Relaxed point defects in ZrScAlRuFe2 (Cmc21)

Each is one defect in a periodic cell, named by the atoms that it adds and removes. Nearby atoms may have rearranged, and its site needn't be the most stable one. Unless it was free, the lattice is the bulk crystal's, which may come from another functional.

One Sc vacancy (Al16Fe32Ru16Sc15Zr16, net moment 0.1 μB), relaxed in r2SCAN:
95
Lattice="10.1185 0 0 -5.0593 9.0373 -0.039 -20.2371 -0.0712 16.4586" pbc="T T T"
Al 5.059 0.004 0.004
Al -2.526 4.528 -0.017
Al 2.526 4.528 -0.017
Zr 0 3.019 0.523
Zr 5.059 3.014 0.518
Zr -2.528 7.536 0.506
Zr 2.528 7.536 0.506
Fe -1.298 0.765 2.046
Fe 1.298 0.765 2.046
Ru -2.529 2.963 2.027
Ru 2.529 2.963 2.027
Fe -3.827 5.286 2.039
Fe 3.827 5.286 2.039
Ru -5.059 7.482 1.999
Ru 0 7.477 2.024
Fe 3.76 0.766 2.057
Fe 6.358 0.766 2.057
Fe -1.228 5.289 2.054
Fe 1.228 5.289 2.054
Sc -5.059 2.997 3.579
Sc 0 3.014 3.582
Sc -7.608 7.503 3.569
Sc -2.51 7.503 3.569
Al -2.524 4.492 4.095
Al 2.524 4.492 4.095
Al -5.059 9.007 4.067
Al 0 9.002 4.078
Zr -2.528 1.471 4.629
Zr 2.528 1.471 4.629
Zr -5.059 5.994 4.616
Zr 0 5.99 4.846
Fe -8.872 3.694 6.148
Fe -1.246 3.694 6.148
Ru -7.556 6.046 6.147
Ru -2.563 6.046 6.147
Fe -6.364 8.244 6.126
Fe -3.755 8.244 6.126
Fe -11.433 8.266 6.137
Fe -8.804 8.266 6.137
Ru -5.059 1.53 6.168
Ru 0 1.526 6.167
Fe -6.284 3.711 6.156
Fe -3.834 3.711 6.156
Sc -7.605 1.457 7.707
Sc -2.513 1.457 7.707
Sc -5.059 6.006 7.689
Al -5.059 -0.006 8.223
Al -7.593 4.502 8.19
Al -2.525 4.502 8.19
Al -5.059 8.996 8.182
Zr -5.059 2.995 8.748
Zr -10.119 3.125 8.696
Zr -12.518 7.426 8.673
Zr -7.719 7.426 8.673
Ru -12.642 2.939 10.241
Ru -7.595 2.939 10.241
Ru -15.178 7.441 10.216
Fe -11.422 0.731 10.267
Fe -8.815 0.731 10.267
Fe -6.356 0.74 10.275
Fe -3.763 0.74 10.275
Fe -13.939 5.253 10.25
Fe -11.353 5.257 10.283
Fe -8.884 5.257 10.283
Fe -6.298 5.253 10.25
Ru -10.119 7.455 10.265
Sc -15.178 2.962 11.807
Sc -10.119 2.972 11.782
Sc -17.72 7.478 11.764
Sc -12.636 7.478 11.764
Al -12.65 4.457 12.323
Al -7.587 4.457 12.323
Al -15.178 8.969 12.283
Al -10.119 8.976 12.303
Zr -15.178 5.966 12.837
Zr -12.642 1.441 12.861
Zr -7.595 1.441 12.861
Zr -10.119 5.958 12.876
Ru -15.178 1.485 14.406
Ru -10.119 1.485 14.396
Fe -19.011 3.679 14.385
Fe -16.405 3.681 14.385
Fe -13.95 3.681 14.385
Fe -11.344 3.679 14.385
Ru -17.707 6.007 14.389
Ru -12.649 6.007 14.389
Fe -21.541 8.201 14.365
Fe -18.933 8.201 14.365
Fe -16.48 8.201 14.355
Fe -13.876 8.201 14.355
Sc -17.709 1.423 15.928
Sc -12.647 1.423 15.928
Sc -20.237 5.943 15.931
Sc -15.178 5.945 15.91
Al -10.119 -0.066 16.446

One Zr vacancy (Al16Fe32Ru16Sc16Zr15, net moment 2.1 μB), relaxed in r2SCAN:
95
Lattice="10.1185 0 0 -5.0593 9.0373 -0.039 -20.2371 -0.0712 16.4586" pbc="T T T"
Al 0 0.007 0.014
Zr 0 3.036 0.536
Zr 5.059 3.021 0.53
Zr -2.518 7.537 0.527
Zr 2.518 7.537 0.527
Ru -2.52 2.977 2.039
Ru 2.52 2.977 2.039
Fe -3.819 5.295 2.045
Fe -1.24 5.291 1.984
Fe 1.24 5.291 1.984
Fe 3.819 5.295 2.045
Ru -5.059 7.477 2.024
Ru 0 7.491 1.957
Fe -1.302 0.771 2.067
Fe 1.302 0.771 2.067
Fe 3.757 0.781 2.058
Fe 6.362 0.781 2.058
Sc -5.059 3.007 3.585
Sc 0 3.117 3.616
Sc -7.734 7.431 3.629
Sc -2.385 7.431 3.629
Al -5.059 0.001 4.11
Al -7.589 4.502 4.114
Al -2.53 4.502 4.114
Al -5.059 8.994 4.072
Zr -2.515 1.472 4.634
Zr 2.515 1.472 4.634
Zr -5.059 6.013 4.621
Fe -6.357 8.256 6.143
Fe -3.762 8.256 6.143
Ru -5.059 1.519 6.183
Ru 0 1.529 6.175
Fe -8.857 3.692 6.175
Fe -6.278 3.701 6.161
Fe -3.84 3.701 6.161
Fe -1.261 3.692 6.175
Ru -7.525 6.043 6.182
Ru -2.593 6.043 6.182
Fe -11.444 8.271 6.16
Fe -8.793 8.271 6.16
Sc -10.119 5.982 7.403
Sc -7.592 1.459 7.716
Sc -2.526 1.459 7.716
Sc -5.059 5.979 7.699
Al -10.119 -0.022 8.239
Al -5.059 -0.035 8.231
Al -12.644 4.491 8.213
Al -7.593 4.491 8.213
Zr -10.119 3.007 8.748
Zr -12.627 7.492 8.735
Zr -7.61 7.492 8.735
Zr -5.059 2.983 8.758
Fe -11.345 5.252 10.246
Fe -8.892 5.252 10.246
Ru -15.178 7.447 10.239
Ru -10.119 7.44 10.218
Fe -11.417 0.731 10.29
Fe -8.82 0.731 10.29
Fe -6.358 0.731 10.283
Fe -3.761 0.731 10.283
Ru -12.649 2.927 10.253
Ru -7.588 2.927 10.253
Fe -13.948 5.247 10.264
Fe -6.289 5.247 10.264
Sc -15.178 2.96 11.816
Sc -10.119 2.96 11.809
Sc -17.709 7.48 11.792
Sc -12.647 7.48 11.792
Al -12.647 4.456 12.319
Al -7.59 4.456 12.319
Al -15.178 8.973 12.313
Al -10.119 8.968 12.299
Zr -10.119 5.957 12.837
Zr -12.647 1.438 12.875
Zr -7.59 1.438 12.875
Zr -15.178 5.959 12.855
Ru -15.178 1.491 14.405
Ru -10.119 1.49 14.417
Fe -19.01 3.682 14.387
Fe -16.403 3.682 14.385
Fe -13.953 3.682 14.385
Fe -11.346 3.682 14.387
Ru -17.706 6.011 14.386
Ru -12.65 6.011 14.386
Fe -21.541 8.201 14.366
Fe -18.933 8.201 14.366
Fe -16.48 8.204 14.377
Fe -13.875 8.204 14.377
Sc -17.71 1.425 15.94
Sc -12.645 1.425 15.94
Sc -20.237 5.943 15.889
Sc -15.178 5.957 15.924
Al -15.178 -0.055 16.449
Al -17.695 4.452 16.427
Al -12.66 4.452 16.427

One Fe vacancy (Al16Fe31Ru16Sc16Zr16, net moment 1.3 μB), relaxed in r2SCAN:
95
Lattice="10.1185 0 0 -5.0593 9.0373 -0.039 -20.2371 -0.0712 16.4586" pbc="T T T"
Al 0.008 9.034 -0.038
Zr 0.005 3.014 0.519
Zr 5.063 3.014 0.517
Zr -2.522 7.534 0.509
Zr 2.535 7.534 0.497
Fe -1.294 0.768 2.044
Fe 3.761 0.767 2.042
Ru -2.531 2.961 2.031
Ru 2.532 2.962 2.018
Fe -3.823 5.287 2.03
Fe -1.223 5.285 2.038
Fe 1.235 5.282 2.032
Fe 3.83 5.285 2.029
Ru -5.056 7.482 2.006
Ru 0.014 7.487 2.034
Fe 1.306 0.764 2.054
Fe 6.358 0.758 2.071
Sc -7.583 7.509 3.53
Sc -5.065 3.011 3.563
Sc 0 2.998 3.572
Sc -2.521 7.525 3.566
Al -5.062 -0.006 4.131
Al -0.008 -0.016 4.104
Al -2.53 4.505 4.088
Al 2.526 4.495 4.089
Zr -2.532 1.522 4.628
Zr 2.523 1.481 4.634
Zr -5.068 6.004 4.613
Zr 0.002 5.962 4.617
Fe -6.284 3.72 6.15
Fe -6.362 8.202 6.119
Fe -3.77 8.245 6.138
Fe -11.455 8.283 6.124
Ru -5.049 1.544 6.166
Ru -0.022 1.521 6.176
Fe -8.905 3.705 6.156
Fe -3.824 3.746 6.157
Fe -1.235 3.726 6.155
Ru -7.606 6.07 6.161
Ru -2.521 6.06 6.159
Sc -7.597 1.464 7.709
Sc -2.531 1.502 7.714
Sc -10.126 5.943 7.697
Sc -5.07 5.982 7.678
Al -5.067 -0.006 8.206
Al -0.018 -0.025 8.226
Al -12.651 4.5 8.211
Al -7.593 4.489 8.204
Zr -12.642 7.504 8.736
Zr -10.119 2.982 8.763
Zr -5.059 2.99 8.767
Zr -7.577 7.469 8.754
Ru -15.185 7.447 10.227
Ru -10.114 7.451 10.201
Fe -11.419 0.732 10.285
Fe -8.821 0.725 10.28
Fe -6.363 0.733 10.281
Fe -3.762 0.726 10.258
Ru -12.65 2.929 10.251
Ru -7.589 2.924 10.252
Fe -11.347 5.25 10.263
Fe -8.888 5.247 10.263
Fe -6.293 5.246 10.259
Fe -13.948 5.254 10.264
Sc -15.176 2.953 11.816
Sc -10.117 2.957 11.815
Sc -17.708 7.474 11.793
Sc -12.643 7.475 11.791
Al -12.646 4.454 12.323
Al -7.587 4.452 12.322
Al -15.175 8.968 12.302
Al -10.115 8.965 12.291
Zr -15.175 5.953 12.847
Zr -10.116 5.953 12.849
Zr -12.648 1.434 12.867
Zr -7.587 1.435 12.871
Ru -15.173 1.482 14.405
Ru -10.115 1.485 14.404
Fe -19.008 3.68 14.384
Fe -16.401 3.678 14.383
Fe -13.948 3.678 14.385
Fe -11.342 3.678 14.385
Ru -17.703 6.005 14.386
Ru -12.644 6.005 14.387
Fe -21.537 8.199 14.365
Fe -18.931 8.199 14.362
Fe -16.477 8.199 14.365
Fe -13.87 8.197 14.364
Sc -17.702 1.418 15.931
Sc -12.644 1.42 15.931
Sc -20.233 5.939 15.913
Sc -15.171 5.939 15.91
Al -22.761 4.452 16.436
Al -17.703 4.452 16.432
Al -20.231 -0.067 16.453

One Ru vacancy (Al16Fe32Ru15Sc16Zr16, net moment 0.3 μB), relaxed in r2SCAN:
95
Lattice="10.1185 0 0 -5.0593 9.0373 -0.039 -20.2371 -0.0712 16.4586" pbc="T T T"
Al 0 0.014 -0.001
Zr 0 3.048 0.522
Zr 5.059 3.015 0.524
Zr -2.546 7.546 0.498
Zr 2.546 7.546 0.498
Fe 3.761 0.742 2.03
Fe 6.357 0.742 2.03
Ru -2.532 2.966 2.024
Ru 2.532 2.966 2.024
Fe -3.818 5.29 2.04
Fe -1.223 5.32 2.028
Fe 1.223 5.32 2.028
Fe 3.818 5.29 2.04
Ru -5.059 7.482 1.999
Fe -1.308 0.768 2.057
Fe 1.308 0.768 2.057
Sc -5.059 2.988 3.59
Sc 0 3.007 3.582
Sc -7.569 7.507 3.586
Sc -2.549 7.507 3.586
Al -5.059 -0.009 4.11
Al -7.591 4.493 4.101
Al -2.528 4.493 4.101
Al -5.059 9.007 4.072
Zr -2.529 1.465 4.641
Zr 2.529 1.465 4.641
Zr -5.059 5.984 4.619
Zr 0 5.96 4.677
Fe -11.418 8.232 6.119
Fe -8.819 8.232 6.119
Fe -6.362 8.236 6.137
Fe -3.757 8.236 6.137
Ru -5.059 1.533 6.184
Ru 0 1.524 6.173
Fe -8.894 3.72 6.156
Fe -6.284 3.715 6.158
Fe -3.834 3.715 6.158
Fe -1.225 3.72 6.156
Ru -7.586 6.043 6.168
Ru -2.533 6.043 6.168
Sc -7.59 1.453 7.702
Sc -2.529 1.453 7.702
Sc -10.119 5.972 7.701
Sc -5.059 5.975 7.681
Al -10.119 -0.029 8.226
Al -5.059 -0.036 8.215
Al -7.589 4.485 8.207
Al -2.53 4.485 8.207
Zr -12.65 7.497 8.735
Zr -7.587 7.497 8.735
Zr -10.119 2.976 8.756
Zr -5.059 2.984 8.754
Ru -15.178 7.444 10.235
Ru -10.119 7.446 10.229
Fe -11.418 0.727 10.284
Fe -8.819 0.727 10.284
Fe -6.357 0.728 10.277
Fe -3.762 0.728 10.277
Ru -12.647 2.924 10.253
Ru -7.59 2.924 10.253
Fe -13.948 5.247 10.261
Fe -11.35 5.245 10.261
Fe -8.887 5.245 10.261
Fe -6.289 5.247 10.261
Sc -15.178 2.962 11.807
Sc -10.119 2.954 11.812
Sc -17.704 7.479 11.792
Sc -12.652 7.479 11.792
Al -12.649 4.454 12.32
Al -7.588 4.454 12.32
Al -15.178 8.973 12.31
Al -10.119 8.97 12.3
Zr -10.119 5.956 12.825
Zr -12.651 1.435 12.869
Zr -7.586 1.435 12.869
Zr -15.178 5.957 12.855
Ru -15.178 1.502 14.382
Ru -10.119 1.493 14.414
Fe -19.01 3.684 14.383
Fe -16.405 3.686 14.387
Fe -13.951 3.686 14.387
Fe -11.346 3.684 14.383
Ru -17.705 6.009 14.38
Ru -12.65 6.009 14.38
Fe -21.535 8.2 14.374
Fe -18.939 8.2 14.374
Fe -16.484 8.202 14.375
Fe -13.871 8.202 14.375
Sc -20.237 5.937 15.847
Sc -17.701 1.427 15.931
Sc -12.655 1.427 15.931
Sc -15.178 5.942 15.916
Al -15.178 -0.037 16.436
Al -22.764 4.465 16.432
Al -17.71 4.465 16.432

One Al vacancy (Al15Fe32Ru16Sc16Zr16, net moment 1.1 μB), relaxed in r2SCAN:
95
Lattice="10.1185 0 0 -5.0593 9.0373 -0.039 -20.2371 -0.0712 16.4586" pbc="T T T"
Al 5.059 0.009 0
Al -2.528 4.527 -0.021
Al 2.528 4.527 -0.021
Al -5.059 9.034 -0.013
Zr 0 3.021 0.531
Zr 5.059 3.017 0.526
Zr -2.532 7.532 0.523
Zr 2.532 7.532 0.523
Ru -2.518 2.959 2.028
Ru 2.518 2.959 2.028
Fe -3.828 5.287 2.04
Fe -1.232 5.289 2.036
Fe 1.232 5.289 2.036
Fe 3.828 5.287 2.04
Ru 0 7.485 2.007
Fe -1.283 0.745 2.096
Fe 1.283 0.745 2.096
Fe 3.753 0.763 2.06
Fe 6.365 0.763 2.06
Ru -5.059 7.503 2.09
Sc -5.059 2.982 3.586
Sc 0 3.032 3.577
Sc -7.576 7.512 3.572
Sc -2.543 7.512 3.572
Al -2.529 4.49 4.093
Al 2.529 4.49 4.093
Al 0 9.011 4.074
Zr -2.511 1.475 4.631
Zr 2.511 1.475 4.631
Zr -5.059 5.963 4.619
Zr 0 6.008 4.618
Ru 0 1.502 6.087
Fe -8.896 3.718 6.149
Fe -1.222 3.718 6.149
Fe -11.431 8.241 6.129
Fe -8.806 8.241 6.129
Fe -6.341 8.26 6.082
Fe -3.777 8.26 6.082
Ru -5.059 1.52 6.174
Fe -6.288 3.714 6.15
Fe -3.83 3.714 6.15
Ru -7.582 6.05 6.15
Ru -2.536 6.05 6.15
Sc -7.595 1.465 7.684
Sc -2.524 1.465 7.684
Sc -10.119 5.979 7.679
Sc -5.059 5.979 7.671
Al -5.059 -0.028 8.22
Al 0 -0.018 8.191
Al -7.587 4.49 8.201
Al -2.532 4.49 8.201
Zr -10.119 2.973 8.741
Zr -5.059 2.982 8.743
Zr -12.654 7.508 8.722
Zr -7.583 7.508 8.722
Ru -12.646 2.928 10.247
Ru -7.592 2.928 10.247
Ru -10.119 7.448 10.229
Ru -15.178 7.452 10.219
Fe -11.41 0.73 10.265
Fe -8.827 0.73 10.265
Fe -6.36 0.731 10.277
Fe -3.758 0.731 10.277
Fe -13.947 5.252 10.258
Fe -11.349 5.251 10.256
Fe -8.888 5.251 10.256
Fe -6.29 5.252 10.258
Sc -15.178 2.962 11.807
Sc -10.119 2.961 11.808
Sc -17.705 7.482 11.787
Sc -12.65 7.482 11.787
Al -12.648 4.457 12.32
Al -7.589 4.457 12.32
Al -15.178 8.977 12.302
Al -10.119 8.976 12.302
Zr -10.119 5.961 12.849
Zr -12.648 1.441 12.872
Zr -7.589 1.441 12.872
Zr -15.178 5.96 12.854
Ru -15.178 1.489 14.41
Ru -10.119 1.486 14.419
Fe -19.01 3.683 14.387
Fe -16.404 3.684 14.389
Fe -13.952 3.684 14.389
Fe -11.345 3.683 14.387
Ru -17.706 6.009 14.39
Ru -12.649 6.009 14.39
Fe -21.542 8.203 14.37
Fe -18.932 8.203 14.37
Fe -16.473 8.204 14.381
Fe -13.882 8.204 14.381
Sc -17.713 1.417 15.942
Sc -12.642 1.417 15.942
Sc -20.237 5.947 15.915
Sc -15.178 5.959 15.93
